Relaxed surfaces of SrKVNbO6 (Fddd)

Miller indices refer to the conventional cell with roughly a = 11.1 Å, b = 11.1 Å, c = 15.7 Å. A slab's termination, or an adsorbate's site, needn't be the most stable one. Unless it was free, the lattice is the bulk crystal's, which may come from another functional.

A (111) slab (16 K, 16 Nb, 96 O, 16 Sr and 16 V atoms), relaxed in r2SCAN with the first 60 atoms held:
160
Lattice="9.5926 0 0 -3.1307 14.3392 0 0 0 28.8139" pbc="T T F"
O 2.345 1.109 12.211
K -0.883 4.725 12.215
O 3.913 4.712 12.204
O 5.576 8.279 12.211
O -2.448 11.882 12.204
K 2.348 11.895 12.215
Sr 7.084 1.093 12.31
Sr 0.722 8.263 12.31
V 3.946 0.374 13.071
O -0.079 2.21 13.106
O 4.717 2.179 13.081
Nb 5.543 3.98 13.101
O 1.491 5.8 13.093
O 6.336 5.803 13.089
V 7.177 7.543 13.071
O -1.645 9.349 13.081
O 3.152 9.379 13.106
Nb -0.818 11.15 13.101
O -0.025 12.973 13.089
O 4.722 12.97 13.093
O -0.883 6.852 13.946
O 2.348 14.022 13.946
Sr 2.287 3.186 14.013
O 7.142 3.279 13.978
K 3.913 6.899 13.985
O 0.78 10.449 13.978
Sr 5.518 10.355 14.013
K -2.448 14.069 13.985
O 3.081 0.776 14.836
O 7.877 0.776 14.836
O -0.1 4.361 14.836
O 4.696 4.361 14.836
V 0.65 6.135 14.801
O 1.515 7.945 14.836
O 6.312 7.945 14.836
O -1.666 11.53 14.836
O 3.131 11.53 14.836
V 3.881 13.305 14.801
V 8.742 2.586 14.872
V 2.38 9.756 14.872
K 5.479 1.822 15.688
O 0.682 1.869 15.727
O 2.251 5.442 15.695
Sr 7.105 5.536 15.66
K -0.883 8.992 15.688
O 3.913 9.039 15.727
O 5.482 12.612 15.695
Sr 0.743 12.705 15.66
V 2.216 1.178 16.602
O 3.056 2.918 16.584
O 7.902 2.921 16.58
Nb 3.849 4.741 16.572
O -0.121 6.511 16.567
O 4.675 6.542 16.592
V 5.447 8.347 16.602
O 1.54 10.091 16.58
O 6.287 10.088 16.584
Nb -2.513 11.911 16.572
O -1.686 13.711 16.592
O 3.11 13.681 16.567
O 1.677 0.293 7.004
O 4.908 7.464 7.003
O 2.761 2.94 7.471
O 5.992 10.11 7.472
O 8.177 2.933 7.892
O 0.004 6.378 7.929
O 1.816 10.103 7.892
O 3.235 13.548 7.929
V 2.505 1.219 8.041
V 5.736 8.39 8.04
K 8.738 0.392 8.125
V 3.907 4.243 8.059
K 2.376 7.561 8.126
V -2.454 11.413 8.059
O 5.545 4.197 8.623
O -0.816 11.367 8.623
O 3.877 0.424 8.679
Sr 0.596 4.05 8.728
O 7.108 7.593 8.679
Sr 3.827 11.22 8.728
V -0.738 6.813 9.32
V 2.493 13.983 9.32
O 1.483 1.457 9.428
Nb 7.182 3.197 9.366
O 2.984 5.087 9.363
O 4.714 8.627 9.427
Nb 0.82 10.366 9.366
O 6.215 12.258 9.363
O 6.304 1.489 9.554
O 7.952 5.088 9.633
O -0.058 8.659 9.554
O 1.591 12.258 9.633
O 8.734 2.526 10.493
Sr 5.763 6.088 10.528
O 0.712 6.195 10.475
O 2.372 9.695 10.493
Sr -0.599 13.258 10.528
O 3.943 13.365 10.475
K 4.007 2.479 10.568
K 7.238 9.649 10.568
O 9.565 0.014 11.288
O 1.548 3.612 11.265
O 6.295 3.659 11.33
O 3.204 7.183 11.287
O -0.066 10.829 11.33
O 4.779 10.782 11.265
Nb 0.702 1.826 11.427
Nb 2.257 5.467 11.356
Nb 3.933 8.996 11.427
Nb 5.488 12.637 11.356
O 4.616 0.09 11.465
O 7.847 7.26 11.465
Sr 8.592 0.36 17.176
Sr 2.231 7.529 17.176
K 0.683 4.049 17.38
K 3.914 11.219 17.381
O 3.86 0.52 17.547
O 5.445 3.903 17.541
O 7.092 7.691 17.549
O -0.916 11.073 17.542
O 7.815 5.122 18.323
O 1.455 12.291 18.324
O 6.571 1.395 18.449
O 1.394 1.458 18.42
Nb 7.051 3.323 18.359
O 3.063 5.124 18.402
Nb -0.918 6.94 18.351
O 4.623 8.629 18.42
Nb 0.69 10.492 18.361
O 6.295 12.298 18.401
Nb 2.312 14.11 18.35
O 0.213 8.563 18.451
O 0.638 5.905 19.232
O 3.872 13.08 19.232
Sr 3.87 2.659 19.407
K 5.473 6.12 19.426
Sr 7.099 9.825 19.408
K -0.889 13.288 19.423
O 8.901 2.879 19.492
O 2.543 10.054 19.5
V 0.583 1.793 19.878
V 3.813 8.959 19.879
O 4.726 0.104 20.129
O 6.433 3.577 20.13
O 7.958 7.273 20.13
O 0.07 10.746 20.13
Nb 2.295 5.653 20.396
Nb 5.527 12.83 20.396
O 9.445 0.275 20.474
O 3.071 7.441 20.463
O 1.68 2.493 20.876
O 3.591 4.537 20.938
Sr -1.033 4.995 20.869
O 4.914 9.638 20.885
O 6.813 11.701 20.936
Sr 2.198 12.167 20.87
K 6.845 1.221 21.29
K 0.484 8.388 21.291
O 1.111 5.67 21.793
O 4.342 12.844 21.792

A (111) slab (16 K, 16 Nb, 96 O, 16 Sr and 16 V atoms, net moment 2 μB), relaxed in r2SCAN with the first 72 atoms held:
160
Lattice="9.5926 0 0 -3.1307 14.3392 0 0 0 29.6014" pbc="T T F"
Nb 3.978 0.372 12.134
O -0.05 2.18 12.114
O 4.746 2.18 12.114
Nb 5.515 3.988 12.093
O 1.565 5.765 12.114
O 6.362 5.765 12.114
Nb 7.209 7.542 12.134
O -1.615 9.35 12.114
O 3.181 9.35 12.114
Nb -0.847 11.158 12.093
O 0 12.935 12.114
O 4.796 12.935 12.114
K 2.348 3.271 13.002
O 7.144 3.259 12.992
O -0.786 6.825 12.999
O 0.783 10.428 12.992
K 5.579 10.441 13.002
O 2.445 13.995 12.999
Sr 3.953 6.81 13.097
Sr -2.409 13.979 13.097
O 7.948 0.726 13.869
O 3.152 0.756 13.894
Nb 8.774 2.527 13.888
O -0.025 4.35 13.877
O 4.722 4.346 13.88
V 0.815 6.09 13.858
O 1.586 7.895 13.869
O 6.383 7.926 13.894
Nb 2.413 9.696 13.888
O -1.64 11.516 13.88
O 3.205 11.519 13.877
V 4.046 13.259 13.858
O 2.348 5.399 14.734
O 5.579 12.568 14.734
Sr 5.518 1.732 14.801
O 0.78 1.826 14.765
K 7.144 5.445 14.772
Sr -0.843 8.902 14.801
O 4.011 8.995 14.765
K 0.783 12.615 14.772
O 3.131 2.907 15.624
O 7.927 2.907 15.624
V 3.881 4.682 15.588
O -0.05 6.492 15.624
O 4.746 6.492 15.624
O 1.565 10.077 15.624
O 6.362 10.077 15.624
V -2.48 11.851 15.588
O -1.615 13.661 15.624
O 3.181 13.661 15.624
V 2.38 1.133 15.66
V 5.611 8.302 15.66
Sr 0.743 4.082 16.447
Sr 3.974 11.252 16.447
O 3.913 0.415 16.514
K 8.71 0.369 16.476
O 5.482 3.989 16.483
K 2.348 7.538 16.476
O 7.144 7.585 16.514
O -0.88 11.158 16.483
O 1.54 1.468 17.368
O 6.287 1.465 17.371
Nb 7.08 3.288 17.36
O 3.11 5.058 17.354
O 7.906 5.088 17.379
V -0.915 6.894 17.39
O -0.075 8.634 17.371
O 4.771 8.637 17.368
Nb 0.718 10.457 17.36
O 6.341 12.227 17.354
O 1.545 12.258 17.379
V 2.316 14.064 17.39
O 0.637 11.344 7.594
O 7.974 6.163 7.703
Sr 2.663 7.306 7.961
O 5.896 1.667 8.139
O -0.299 8.702 8.227
O 1.807 1.507 8.641
O 4.768 8.507 8.58
V -0.686 6.994 8.746
V 0.706 10.167 8.707
V 7.134 2.824 8.819
O 3.183 5.12 8.766
O 6.403 12.08 8.756
K -0.814 13.27 8.939
V 2.76 14.29 8.859
O 2.288 9.592 9.222
K 5.678 6.081 9.269
O 0.757 6.208 9.301
Sr 3.774 2.725 9.426
O 8.765 2.706 9.371
Sr 7.012 9.792 9.434
O 3.957 13.203 9.421
O 4.691 0.011 10.213
Nb 0.837 1.727 10.151
O 6.266 3.642 10.187
O 7.967 7.245 10.243
O -0.096 10.727 10.203
V 5.688 12.577 10.171
O 9.543 0.025 10.306
Nb 4.05 8.969 10.254
O 1.551 3.634 10.398
V 2.393 5.359 10.353
O 3.136 7.222 10.385
O 4.747 10.764 10.355
O 2.377 1.099 11.236
O 3.952 4.687 11.241
O 5.622 8.273 11.175
O -2.395 11.852 11.211
Sr -0.617 4.603 11.337
K 0.849 8.218 11.334
K 7.264 1.031 11.377
Sr 2.633 11.898 11.35
Sr -0.96 13.298 17.985
Sr 5.46 6.153 18.095
K 3.884 2.588 18.158
O 2.299 9.654 18.202
K 7.027 9.768 18.216
O 3.9 13.427 18.238
O 8.639 2.441 18.316
O 0.649 6.232 18.29
O 1.343 3.683 19.059
O 6.249 3.686 19.111
Nb 2.285 5.472 19.147
O 3.257 7.148 19.135
O 7.836 7.187 19.143
O 4.587 10.909 19.12
O 4.694 0.187 19.17
Nb 0.638 1.863 19.191
O -2.996 14.291 19.185
Nb 3.904 9.086 19.33
O 0 10.786 19.254
Nb 5.34 12.695 19.317
O 3.743 4.374 19.97
Sr 0.688 8.195 20.032
Sr 6.92 1.295 20.174
O 5.493 8.441 20.238
O 2.518 1.518 20.326
K -0.998 4.701 20.299
O 6.855 11.89 20.451
V 3.695 0.25 20.569
O -0.331 13.126 20.596
V 7.18 7.606 20.68
O 2.826 9.245 20.816
O -1.652 9.293 20.757
Nb -1.052 11.106 20.837
O 4.572 13.357 20.839
O 0 2.136 20.929
O 1.567 5.825 20.88
O 6.033 6.051 20.883
Nb 5.361 4.322 21.149
K 2.378 11.838 21.367
O 6.571 3.104 21.707
Sr 2.097 3.577 21.712
O 4.697 0.489 21.842
O -1.373 7.02 21.801
K -2.717 14.053 22.02
K 3.771 7.136 22.153
O -0.23 11.125 22.399
O 4.194 4.444 22.561

A (001) slab (16 K, 16 Nb, 96 O, 16 Sr and 16 V atoms, net moment 4 μB), relaxed in r2SCAN with the first 64 atoms held:
160
Lattice="11.123 0 0 0 11.1198 0 0 0 31.1788" pbc="T T F"
V 6.943 1.353 13.631
Nb 4.181 4.169 13.64
V 1.382 6.913 13.631
Nb 9.742 9.729 13.64
O 0.011 0 13.687
O 5.573 0 13.687
O 8.337 0.015 13.669
Nb 1.404 1.391 13.734
O 0.01 2.8 13.714
O 2.792 2.78 13.687
O 5.574 2.76 13.661
O 8.354 2.78 13.687
V 9.764 4.206 13.743
O 8.37 5.544 13.706
O 0.011 5.56 13.687
O 2.776 5.575 13.669
O 5.573 5.56 13.687
Nb 6.965 6.951 13.734
O 0.012 8.32 13.661
O 2.792 8.34 13.687
O 8.354 8.34 13.687
O 5.572 8.359 13.714
V 4.202 9.766 13.743
O 2.808 11.104 13.706
K 4.185 1.373 15.639
O 6.952 1.381 15.591
K 9.747 1.431 15.639
Sr 7.056 4.129 15.588
O 4.185 4.171 15.639
O 9.747 4.19 15.639
O 1.391 6.941 15.591
K 9.747 6.933 15.639
K 4.185 6.99 15.639
Sr 1.495 9.689 15.588
O 4.185 9.75 15.639
O 9.747 9.731 15.639
O 1.418 1.381 15.687
Sr 1.314 4.129 15.691
O 6.98 6.941 15.687
Sr 6.876 9.689 15.691
Nb 6.967 1.391 17.544
V 9.73 4.206 17.535
Nb 1.406 6.951 17.544
V 4.168 9.766 17.535
O 0.033 0.015 17.61
O 2.798 0 17.591
O 8.359 0 17.591
V 1.427 1.353 17.647
O 0.017 2.78 17.591
O 2.797 2.76 17.618
O 5.579 2.78 17.591
O 8.36 2.8 17.565
Nb 4.19 4.169 17.638
O 0.001 5.544 17.573
O 2.798 5.56 17.591
O 5.595 5.575 17.61
O 8.359 5.56 17.591
V 6.989 6.913 17.647
O 0.017 8.34 17.591
O 5.579 8.34 17.591
O 8.358 8.32 17.618
O 2.799 8.359 17.565
Nb 9.752 9.729 17.638
O 5.562 11.104 17.573
K 4.084 1.356 7.531
K 4.067 6.885 7.628
K 9.768 6.963 7.597
K 9.786 1.522 7.674
O 1.375 1.119 7.812
O 4.468 4.007 7.753
O 4.086 9.728 7.838
Sr 7.012 3.961 7.874
O 9.492 4.318 7.863
O 1.317 7.233 7.894
O 9.913 9.827 7.922
O 6.94 1.438 7.977
O 6.679 6.39 8.047
Sr 1.404 9.813 7.967
Sr 6.897 10.102 8.075
V 4.192 3.943 9.432
O 8.284 8.472 9.45
V 1.186 7.209 9.575
Nb 1.345 1.447 9.651
O 2.934 2.721 9.655
O 0.079 2.896 9.717
Nb 9.802 4.252 9.692
Nb 7.089 7.105 9.717
O 5.551 8.333 9.689
V 9.705 9.952 9.657
O 8.324 0.029 9.783
O 5.482 0.076 9.789
V 7.013 1.522 9.828
O 8.432 2.843 9.828
O 5.735 3.131 9.817
O 3.82 5.556 9.765
O 0.153 5.727 9.804
O 0.013 8.412 9.815
Nb 4.16 9.788 9.763
O 2.687 11.04 9.819
O 11.031 0.142 9.87
O 2.702 8.209 9.859
O 8.492 5.741 9.964
O 1.445 1.44 11.717
O 6.944 1.421 11.671
K 1.467 4.227 11.679
O 6.797 6.907 11.657
O 9.695 9.658 11.664
Sr 4.221 1.419 11.799
Sr 9.682 1.525 11.813
O 4.168 4.055 11.772
K 7.019 4.165 11.814
O 9.809 4.203 11.809
Sr 9.898 6.887 11.837
Sr 4.05 7.04 11.834
K 1.412 9.723 11.787
O 4.195 9.705 11.773
K 6.935 9.802 11.762
O 1.384 6.935 11.86
Sr 4.094 1.392 19.408
Sr 9.846 1.372 19.423
O 6.972 6.938 19.401
Sr 4.452 7.003 19.387
K 1.391 9.763 19.437
K 7.062 4.249 19.516
K 6.944 9.64 19.515
Sr 9.431 7.057 19.642
O 9.7 9.768 19.578
O 6.929 1.4 19.662
O 4.142 4.217 19.675
O 4.144 9.765 19.693
O 1.463 1.424 19.755
K 1.364 4.131 19.815
O 1.545 6.944 19.76
O 9.903 3.691 20.424
V 1.355 0.934 21.445
O 11.03 0.055 21.544
Nb 6.824 1.309 21.54
O 5.266 2.562 21.472
V 4.618 4.269 21.463
O 5.754 5.556 21.53
O 5.516 8.291 21.514
O 8.269 8.442 21.53
Nb 4.285 9.658 21.521
V 9.487 9.764 21.489
O 8.33 0.16 21.607
Nb 1.339 7.404 21.584
O 10.982 8.454 21.566
O 8.467 5.785 21.683
O 2.801 11.108 21.686
O 5.552 11.038 22.004
Nb 9.153 4.103 22.079
V 6.986 7.074 22.051
O 2.875 8.388 22.115
O 7.779 2.806 22.314
O 1.301 2.28 22.407
O 3.302 4.443 22.457
O 0.903 5.942 22.5
O 10.198 4.023 23.53
O 6.886 7.117 23.628
Sr 1.4 4.1 23.84

A (100) slab (16 K, 16 Nb, 96 O, 16 Sr and 16 V atoms, net moment 2.7 μB), relaxed in r2SCAN with the first 64 atoms held:
160
Lattice="11.1198 0 0 0 15.6156 0 0 0 26.7155" pbc="T T F"
V 1.353 3.862 11.948
Sr 9.689 5.921 11.877
V 6.913 11.67 11.948
Sr 4.129 13.729 11.877
V 1.353 0.07 11.987
O 1.37 1.966 11.967
K 4.129 1.966 11.967
O 6.949 1.966 11.967
K 9.747 1.966 11.967
Nb 6.951 3.965 11.969
O 1.381 5.822 11.954
O 6.941 5.918 11.981
Nb 1.391 7.775 11.966
V 6.913 7.878 11.987
O 1.389 9.774 11.967
K 4.187 9.774 11.967
O 6.93 9.774 11.967
K 9.689 9.774 11.967
Nb 1.391 11.773 11.969
O 6.941 13.63 11.954
O 1.381 13.726 11.981
Nb 6.951 15.583 11.966
Sr 4.129 5.819 12.058
Sr 9.689 13.627 12.058
O 0.015 3.902 13.341
O 5.575 11.709 13.341
O 0 0.016 13.358
O 2.76 0.043 13.357
O 5.56 0.016 13.358
O 2.78 3.92 13.358
O 5.544 3.939 13.374
O 8.34 3.92 13.358
O 0 7.824 13.358
O 2.8 7.798 13.359
O 5.56 7.824 13.358
O 8.32 7.85 13.357
O 2.78 11.728 13.358
O 8.34 11.728 13.358
O 11.104 11.747 13.374
O 8.359 15.605 13.359
Nb 4.169 0.065 14.75
O 9.739 1.922 14.734
Sr 1.431 2.021 14.658
Nb 9.729 3.875 14.746
K 1.431 5.874 14.748
O 4.19 5.874 14.748
K 6.933 5.874 14.748
O 9.731 5.874 14.748
V 4.206 7.77 14.728
Nb 9.729 7.873 14.75
O 4.179 9.73 14.734
Sr 6.991 9.829 14.658
Nb 4.169 11.683 14.746
K 1.373 13.682 14.748
O 4.171 13.682 14.748
K 6.99 13.682 14.748
O 9.75 13.682 14.748
V 9.766 15.578 14.728
Sr 6.991 1.919 14.839
O 4.179 2.018 14.762
V 4.206 3.978 14.768
Sr 1.431 9.727 14.839
O 9.739 9.826 14.762
V 9.766 11.786 14.768
K 7.737 5.671 7.266
K 1.743 13.857 7.317
O 9.786 4.059 7.657
O 0.26 0.314 7.764
O 5.939 3.454 7.756
O 10.697 10.866 7.76
O 3.179 11.643 7.801
O 8.375 0.144 7.92
O 2.643 7.854 7.961
O 3.704 0.767 8.115
O 8.95 8.406 8.087
K 1.17 5.711 8.242
O 4.9 6.174 8.322
O 9.912 13.642 8.71
O 3.01 3.803 8.755
Nb 4.755 4.337 8.781
Sr 1.564 9.879 8.791
Nb 9.958 0.108 8.888
O 4.403 9.687 9.004
K 7.016 13.751 8.956
Sr 7.248 1.829 9.118
Nb 4.072 7.833 9.134
Nb 9.951 11.855 9.069
O 4.117 13.734 9.148
Sr 1.441 1.871 9.203
V 4.076 11.741 9.231
O 9.795 2.018 9.334
V 9.808 3.887 9.3
O 9.703 5.982 9.305
V 9.598 7.668 9.433
Sr 6.876 9.625 9.425
V 4.053 15.436 9.413
O 8.356 11.45 9.972
O 0.041 8.109 10.236
O 0.22 3.991 10.302
O 5.598 11.741 10.296
O 5.53 0.182 10.353
O 8.263 3.939 10.456
O 5.592 7.755 10.459
O 0.026 11.65 10.465
O 2.805 0.074 10.575
O 5.327 4.024 10.561
O 2.88 7.629 10.594
O 8.417 7.908 10.649
O 2.806 11.683 10.559
O 8.284 15.528 10.6
O 0.006 15.57 10.554
O 2.945 3.876 16.01
O 5.448 7.783 15.98
O 11.109 3.847 16.097
O 8.374 7.765 16.129
O 0.046 7.887 16.126
O 0.065 11.742 16.143
O 5.494 11.782 16.107
O 2.679 15.614 16.101
O 8.307 3.595 16.249
O 2.818 7.934 16.242
O 8.363 11.809 16.167
O 5.557 0.099 16.328
O 8.36 0.177 16.256
O 5.601 3.846 16.273
O 2.772 11.94 16.377
O 11.113 15.197 17.015
V 6.981 4.122 17.272
O 1.503 5.938 17.311
V 1.308 11.519 17.304
V 7.03 15.418 17.299
Sr 4.12 5.955 17.405
V 1.342 7.845 17.392
O 6.874 9.721 17.39
O 7.178 5.793 17.476
Nb 1.641 0.189 17.636
O 1.427 9.846 17.555
Sr 9.756 13.287 17.602
O 7.063 13.75 17.628
Sr 4.335 13.49 17.701
O 1.431 1.999 17.799
Nb 1.457 4.085 17.811
Nb 7.048 7.851 17.8
Nb 7.094 11.571 17.788
Sr 9.952 6.162 17.863
K 4.225 9.706 17.866
K 9.616 2.083 18.121
O 0.903 12.444 18.612
O 7.072 0.653 18.683
O 6.935 3.362 18.708
O 5.495 7.55 18.7
O 2.992 4.164 18.788
O 5.565 11.83 18.794
O 11.103 4.214 18.865
O 0.628 7.762 18.898
O 8.492 11.681 18.944
O 2.694 15.018 18.876
O 8.424 7.772 18.969
K 4.592 2.123 19.088
K 10.068 9.689 19.661

A (012) slab (16 K, 16 Nb, 96 O, 16 Sr and 16 V atoms, net moment 2 μB), relaxed in r2SCAN with the first 68 atoms held:
160
Lattice="11.123 0 0 5.5501 13.5872 0 0 0 29.9207" pbc="T T F"
O 5.562 2.368 12.538
O 2.798 2.37 12.562
O 8.359 2.37 12.562
O 11.156 2.372 12.586
O 8.37 9.141 12.569
O 5.573 9.164 12.562
O 11.134 9.164 12.562
O 13.899 9.187 12.556
O 4.177 0.146 13.327
K 6.972 0.078 13.338
Nb 6.967 3.536 13.323
Sr 7.056 6.901 13.295
V 12.505 10.304 13.294
K 1.41 0.125 13.371
O 9.766 0.091 13.405
V 1.427 3.446 13.386
Sr 12.437 6.842 13.379
O 4.185 6.905 13.361
O 9.747 6.921 13.372
Nb 6.965 10.275 13.4
O 8.36 4.677 14.149
O 11.135 11.438 14.127
O 2.797 4.614 14.17
O 5.579 4.645 14.16
O 11.14 4.645 14.16
O 5.572 11.44 14.193
O 8.354 11.439 14.16
O 13.915 11.439 14.16
O 1.41 2.37 14.947
Sr 9.843 2.449 14.94
V 9.73 5.845 14.933
K 9.747 9.166 14.949
O 12.514 9.2 14.914
Nb 9.742 12.603 14.919
Sr 4.101 2.39 15.024
O 6.972 2.386 14.958
Nb 4.19 5.755 14.996
O 6.98 9.145 14.993
K 4.185 9.213 14.982
V 15.325 12.574 15.025
O 11.124 6.919 15.733
O 5.584 0.127 15.757
O 8.381 0.104 15.763
O 11.146 0.127 15.757
O 2.787 0.15 15.751
O 5.595 6.922 15.781
O 8.359 6.921 15.757
O 13.921 6.921 15.757
V 1.393 1.267 16.489
K 12.533 4.628 16.533
O 9.739 4.696 16.522
Nb 12.528 8.086 16.518
Sr 12.618 11.451 16.49
Nb 6.977 1.238 16.595
O 4.205 4.641 16.6
K 6.972 4.675 16.566
V 6.989 7.996 16.581
Sr 6.876 11.392 16.574
O 9.747 11.456 16.556
O 15.308 11.471 16.567
O 11.147 2.401 17.322
O 13.922 9.227 17.344
O 2.803 2.402 17.355
O 5.583 2.403 17.388
O 8.365 2.402 17.355
O 5.579 9.196 17.355
O 8.358 9.164 17.365
O 11.14 9.196 17.355
O 10.889 10.355 7.614
O 8.565 8.594 7.687
Sr 9.867 6.552 8.106
K 4.299 0.038 8.35
O 12.191 7.168 8.534
K 13.285 9.676 8.452
Nb 9.455 9.931 8.55
O 1.621 0.472 8.68
O 12.564 12.264 8.885
V 4.248 3.807 9.025
O 5.989 4.392 9.095
O 2.748 4.645 9.186
O 8.515 11.495 9.198
O 5.585 11.622 9.248
O 11.162 4.762 9.286
O 8.216 6.277 9.784
K 6.622 9.216 9.753
Nb 6.898 12.665 9.83
Nb 12.387 6.026 9.925
Sr 1.086 2.581 9.973
O 4.286 2.359 10.066
O 9.579 2.282 10.229
V 6.703 5.702 10.197
O 9.824 9.149 10.236
O 4.093 9.273 10.218
Sr 7.065 2.319 10.328
V 12.537 12.645 10.47
O 5.681 0.136 10.776
O 5.632 6.895 10.837
O 13.964 13.506 10.939
O 0.15 0.147 11.01
O 3.031 0.121 11.002
O 13.873 6.818 11.014
O 11.057 6.895 11.067
Nb 4.022 8.137 11.623
O 12.405 11.295 11.568
O 6.998 4.641 11.651
K 9.816 4.65 11.69
O 7.032 11.408 11.731
Sr 9.579 11.458 11.743
V 4.013 1.321 11.763
Nb 9.883 1.252 11.762
Sr 15.462 11.44 11.775
O 12.52 4.476 11.871
K 4.02 4.669 11.87
V 9.959 8.176 11.906
Sr 4.17 6.984 17.968
V 4.234 10.338 18.024
K 4.171 0.2 18.131
K 9.803 0.174 18.15
Sr 9.797 6.796 18.138
O 1.453 0.201 18.211
V 3.995 3.503 18.163
Nb 9.867 3.521 18.189
O 12.615 6.988 18.213
Nb 9.666 10.172 18.191
O 7.135 6.91 18.293
O 7.025 0.319 18.54
O 8.381 4.709 18.921
O 11.276 4.658 18.91
O 5.608 11.489 18.92
O 11.23 11.532 18.939
O 13.921 11.53 18.867
O 3.112 4.725 19.002
O 5.743 4.393 19.179
O 8.559 11.625 19.346
V 6.905 5.611 19.522
V 12.62 12.405 19.473
Nb 6.912 12.583 19.609
O 9.747 2.402 19.699
O 4.095 9.368 19.728
K 12.514 9.12 19.81
O 3.785 2.214 19.901
Sr 7.302 2.521 19.907
O 9.799 9.373 19.863
Sr 1.164 2.433 19.986
Nb 12.424 5.854 20.108
O 5.384 6.846 20.143
O 10.979 6.809 20.558
O 0.955 0.069 20.979
O 13.833 7.098 21.024
Nb 4.377 8.079 21.035
O 7.343 5.569 21.119
O 12.464 12.43 21.127
O 12.683 4.471 21.266
Sr 10.209 11.406 21.257
V 4.353 1.526 21.378
K 4.308 4.735 21.59
K 8.048 7.927 21.668
O 9.479 13.519 21.737
O 5.809 2.186 21.847
O 5.301 8.547 22.48
